Relaxed structures from a DFT study of these cases:
- Mg in place of one Si atom in the top plane of the Si-terminated CoSi2(111) surface
- Mg in place of one Si atom 1.5 Å below the Si-terminated CoSi2(111) surface
- Mg in place of one Si atom 4.5 Å below the Si-terminated CoSi2(111) surface
- Mg in place of one Si atom 6.1 Å below the Si-terminated CoSi2(111) surface

They can include metastable forms, forms that only their symmetry keeps from distorting, and reference structures, such as a clean host or a free molecule. Many lattices were held, and may come from another functional. Learned potentials proposed many of the starting structures, and made any amorphous part.

A slab (16 Co, 1 Mg and 31 Si atoms), relaxed in rev-vdW-DF2 with the first 12 atoms held:
48
Lattice="7.5604 0 0 -3.7802 6.5475 0 0 0 24.3" pbc="T T F"
Si 0 2.183 5.5
Si 3.78 2.183 5.5
Si -1.89 5.456 5.5
Si 1.89 5.456 5.5
Co 1.89 1.091 6.272
Co 5.67 1.091 6.272
Co 0 4.365 6.272
Co 3.78 4.365 6.272
Si 0 0 7.043
Si 3.78 0 7.043
Si -1.89 3.274 7.043
Si 1.89 3.274 7.043
Si 1.892 1.09 8.561
Si 5.669 1.09 8.562
Si 0 4.367 8.562
Si 3.78 4.365 8.565
Co 0 0.003 9.367
Co 3.78 0 9.368
Co -1.888 3.272 9.367
Co 1.888 3.272 9.367
Si 0 2.182 10.116
Si 3.78 2.185 10.106
Si -1.892 5.455 10.106
Si 1.893 5.455 10.106
Si 0 0.005 11.677
Si 3.781 0 11.673
Si -1.886 3.272 11.677
Si 1.886 3.271 11.677
Co 0 2.183 12.445
Co 3.781 2.185 12.423
Co -1.892 5.455 12.423
Co 1.893 5.455 12.423
Si 1.9 1.086 13.2
Si 5.662 1.085 13.2
Si 0.001 4.376 13.2
Si 3.781 4.364 13.209
Si 0.001 2.183 14.746
Si 3.781 2.168 14.756
Si -1.877 5.463 14.756
Si 1.88 5.463 14.756
Co 1.857 1.111 15.491
Co 5.705 1.11 15.491
Co 0.001 4.326 15.491
Co 3.782 4.365 15.482
Si 1.904 3.281 16.203
Si 5.659 3.28 16.204
Si 3.782 6.533 16.204
Mg 3.781 0 16.774

A slab (16 Co, 1 Mg and 31 Si atoms), relaxed in rev-vdW-DF2 with the first 12 atoms held:
48
Lattice="7.5604 0 0 -3.7802 6.5475 0 0 0 24.3" pbc="T T F"
Si 0 2.183 5.5
Si 3.78 2.183 5.5
Si -1.89 5.456 5.5
Si 1.89 5.456 5.5
Co 1.89 1.091 6.272
Co 5.67 1.091 6.272
Co 0 4.365 6.272
Co 3.78 4.365 6.272
Si 0 0 7.043
Si 3.78 0 7.043
Si -1.89 3.274 7.043
Si 1.89 3.274 7.043
Si 1.89 1.082 8.553
Si 5.67 1.091 8.568
Si -0.008 4.37 8.553
Si 3.789 4.37 8.553
Co 1.89 3.274 9.336
Co -1.89 3.3 9.387
Co -3.757 6.534 9.387
Co -0.023 6.534 9.387
Si -0.002 2.181 10.088
Si 3.782 2.181 10.088
Si 1.89 5.459 10.088
Si -1.89 5.456 10.242
Si 1.89 3.274 11.644
Si -1.89 3.304 11.697
Si -3.755 6.533 11.696
Si -0.026 6.533 11.697
Co 0.023 2.196 12.38
Co 3.756 2.196 12.38
Co 1.89 5.429 12.38
Co -1.891 5.456 12.652
Si 5.67 1.091 13.055
Si 1.89 1.113 13.218
Si 0.019 4.354 13.218
Si 3.761 4.354 13.218
Si 0.031 2.2 14.675
Si 3.749 2.2 14.675
Si 1.89 5.42 14.675
Co 5.67 1.091 15.302
Co 1.89 1.08 15.533
Co -0.009 4.37 15.533
Co 3.789 4.37 15.533
Si 3.884 0.06 16.022
Si 7.457 0.059 16.021
Si 5.67 3.154 16.021
Si 1.89 3.274 16.14
Mg -1.89 5.456 17.165

A slab (16 Co, 1 Mg and 31 Si atoms), relaxed in rev-vdW-DF2 with the first 12 atoms held:
48
Lattice="7.5604 0 0 -3.7802 6.5475 0 0 0 24.3" pbc="T T F"
Si 0 2.183 5.5
Si 3.78 2.183 5.5
Si -1.89 5.456 5.5
Si 1.89 5.456 5.5
Co 1.89 1.091 6.272
Co 5.67 1.091 6.272
Co 0 4.365 6.272
Co 3.78 4.365 6.272
Si 0 0 7.043
Si 3.78 0 7.043
Si -1.89 3.274 7.043
Si 1.89 3.274 7.043
Si 1.89 1.096 8.563
Si 5.67 1.091 8.563
Si 0.004 4.363 8.563
Si 3.776 4.363 8.563
Co 0.002 -0.001 9.362
Co -1.89 3.276 9.362
Co 1.89 3.274 9.372
Co -0.001 6.547 9.362
Si -0.004 2.18 10.115
Si 3.785 2.18 10.115
Si -1.89 5.457 10.077
Si 1.89 5.462 10.115
Si 3.789 0.005 11.679
Si 7.554 0.005 11.679
Si 1.891 3.274 11.691
Si 5.672 3.266 11.679
Co 0.004 2.184 12.429
Co 3.78 2.184 12.429
Co -1.889 5.457 12.354
Co 1.891 5.454 12.429
Si 1.892 1.11 13.236
Si 5.672 1.092 13.197
Si 0.017 4.357 13.235
Si 3.766 4.356 13.235
Si 0.004 2.185 14.741
Si 3.78 2.185 14.741
Si 1.892 5.454 14.741
Mg -1.889 5.457 14.806
Co 5.672 1.092 15.488
Co 1.892 1.19 15.612
Co 0.086 4.317 15.612
Co 3.697 4.317 15.612
Si 3.829 0.029 16.242
Si 7.515 0.029 16.242
Si 5.672 3.22 16.241
Si 1.892 3.275 16.397

A slab (16 Co, 1 Mg and 31 Si atoms), relaxed in rev-vdW-DF2 with the first 12 atoms held:
48
Lattice="7.5604 0 0 -3.7802 6.5475 0 0 0 24.3" pbc="T T F"
Si 0 2.183 5.5
Si 3.78 2.183 5.5
Si -1.89 5.456 5.5
Si 1.89 5.456 5.5
Co 1.89 1.091 6.272
Co 5.67 1.091 6.272
Co 0 4.365 6.272
Co 3.78 4.365 6.272
Si 0 0 7.043
Si 3.78 0 7.043
Si -1.89 3.274 7.043
Si 1.89 3.274 7.043
Si 1.895 1.094 8.572
Si 5.665 1.094 8.572
Si 0 4.365 8.58
Si 3.78 4.359 8.572
Co 0 0 9.3
Co 3.78 0.006 9.366
Co 1.895 3.271 9.366
Co 5.665 3.271 9.366
Si 0 2.199 10.128
Si 3.78 2.182 10.134
Si -1.876 5.448 10.128
Si 1.876 5.448 10.129
Mg 0 0 11.729
Si 3.78 0.011 11.686
Si 1.9 3.268 11.686
Si 5.66 3.268 11.686
Co 3.78 2.183 12.45
Co 0 2.289 12.522
Co -1.798 5.403 12.523
Co 1.798 5.403 12.523
Si 1.908 1.102 13.295
Si 5.652 1.102 13.295
Si 3.78 4.344 13.295
Si 0 4.365 13.37
Si 0 2.175 14.832
Si 3.781 2.183 14.787
Si -1.896 5.46 14.832
Si 1.897 5.46 14.833
Co 1.897 1.095 15.601
Co 5.665 1.095 15.601
Co 0 4.365 15.637
Co 3.781 4.358 15.601
Si 0.001 0 16.298
Si 3.781 0.008 16.296
Si 1.898 3.27 16.296
Si 5.664 3.27 16.296

A slab (16 Co, 1 Mg and 31 Si atoms), relaxed in rev-vdW-DF2 with the first 12 atoms held:
48
Lattice="7.5604 0 0 -3.7802 6.5475 0 0 0 24.3" pbc="T T F"
Si 0 2.183 5.5
Si 3.78 2.183 5.5
Si -1.89 5.456 5.5
Si 1.89 5.456 5.5
Co 1.89 1.091 6.272
Co 5.67 1.091 6.272
Co 0 4.365 6.272
Co 3.78 4.365 6.272
Si 0 0 7.043
Si 3.78 0 7.043
Si -1.89 3.274 7.043
Si 1.89 3.274 7.043
Si 1.89 1.091 8.525
Si 5.67 1.108 8.566
Si -0.015 4.357 8.566
Si 3.795 4.357 8.566
Co 0.085 0.049 9.356
Co 3.695 0.049 9.356
Co 1.89 3.176 9.356
Co -1.89 3.274 9.402
Si -0.012 2.19 10.17
Si 3.792 2.19 10.17
Si -1.89 5.442 10.17
Mg 1.89 5.456 10.154
Si 0.012 0.007 11.745
Si 3.767 0.007 11.745
Si -1.891 3.274 11.724
Si 1.89 3.26 11.745
Co -0.012 2.189 12.489
Co 3.791 2.189 12.489
Co -1.891 5.443 12.489
Co 1.889 5.456 12.59
Si 1.89 1.092 13.243
Si 5.67 1.099 13.281
Si -0.007 4.362 13.281
Si 3.786 4.362 13.281
Si -0.01 2.188 14.807
Si 3.788 2.188 14.807
Si -1.891 5.447 14.808
Si 1.889 5.456 14.867
Co 1.889 1.092 15.541
Co 5.669 1.095 15.591
Co -0.004 4.364 15.591
Co 3.782 4.364 15.591
Si 0.012 0.008 16.249
Si 3.767 0.008 16.25
Si 1.889 3.259 16.25
Si 5.669 3.274 16.273
